Relaxed crystal structures

Li2Zr2O3 (R-3m), relaxed in r2SCAN:
{"group": "R-3m", "cell": {"a": 3.026, "c": 26.964}, "sites": [["Li", "6c", 0, 0, 0.1397], ["Zr", "6c", 0, 0, 0.3906], ["O", "3a", 0, 0, 0], ["O", "6c", 0, 0, 0.217]]}

Li2Zr4O3 (R-3m), relaxed in r2SCAN:
{"group": "R-3m", "cell": {"a": 3.242, "c": 39.957}, "sites": [["Li", "6c", 0, 0, 0.1838], ["Zr", "6c", 0, 0, 0.2991], ["Zr", "6c", 0, 0, 0.4299], ["O", "3a", 0, 0, 0], ["O", "6c", 0, 0, 0.1337]]}

Zr2TlO (P-3m1), relaxed in r2SCAN:
{"group": "P-3m1", "cell": {"a": 3.274, "c": 15.63}, "sites": [["Zr", "2d", "1/3", "2/3", 0.0804], ["O", "2c", 0, 0, 0.1645], ["Zr", "2d", "2/3", "1/3", 0.2534], ["Tl", "2d", "1/3", "2/3", 0.4131]]}

Li3Zr6O2 (P-3m1), relaxed in r2SCAN:
{"group": "P-3m1", "cell": {"a": 3.182, "c": 23.575}, "sites": [["Li", "1b", 0, 0, 0.5], ["Li", "2d", "2/3", "1/3", 0.3761], ["Zr", "2d", "1/3", "2/3", 0.055], ["Zr", "2d", "2/3", "1/3", 0.1683], ["Zr", "2d", "1/3", "2/3", 0.2768], ["O", "2c", 0, 0, 0.3349]]}

Li3Zr6N2 (P-3m1), no spin, relaxed in r2SCAN:
{"group": "P-3m1", "cell": {"a": 3.257, "c": 23.228}, "sites": [["Li", "1b", 0, 0, 0.5], ["Li", "2d", "2/3", "1/3", 0.3797], ["Zr", "2d", "1/3", "2/3", 0.0555], ["Zr", "2d", "2/3", "1/3", 0.1648], ["Zr", "2d", "1/3", "2/3", 0.284], ["N", "2c", 0, 0, 0.3279]]}

Li2Zr5O2 (R3m), relaxed in r2SCAN:
{"group": "R3m", "cell": {"a": 3.206, "c": 48.305}, "sites": [["Li", "3a", 0, 0, 0.1812], ["Li", "3a", 0, 0, 0.4829], ["Zr", "3a", 0, 0, 0.6663], ["Zr", "3a", 0, 0, 0.3874], ["Zr", "3a", 0, 0, 0.2782], ["Zr", "3a", 0, 0, 0.773], ["Zr", "3a", 0, 0, 0.5594], ["O", "3a", 0, 0, 0.138], ["O", "3a", 0, 0, 0.8618]]}

Li3Zr4O2 (P-3m1), relaxed in r2SCAN:
{"group": "P-3m1", "cell": {"a": 3.163, "c": 18.404}, "sites": [["Li", "1b", 0, 0, 0.5], ["Li", "2d", "2/3", "1/3", 0.3413], ["Zr", "2d", "2/3", "1/3", 0.0746], ["Zr", "2d", "1/3", "2/3", 0.2137], ["O", "2c", 0, 0, 0.2885]]}
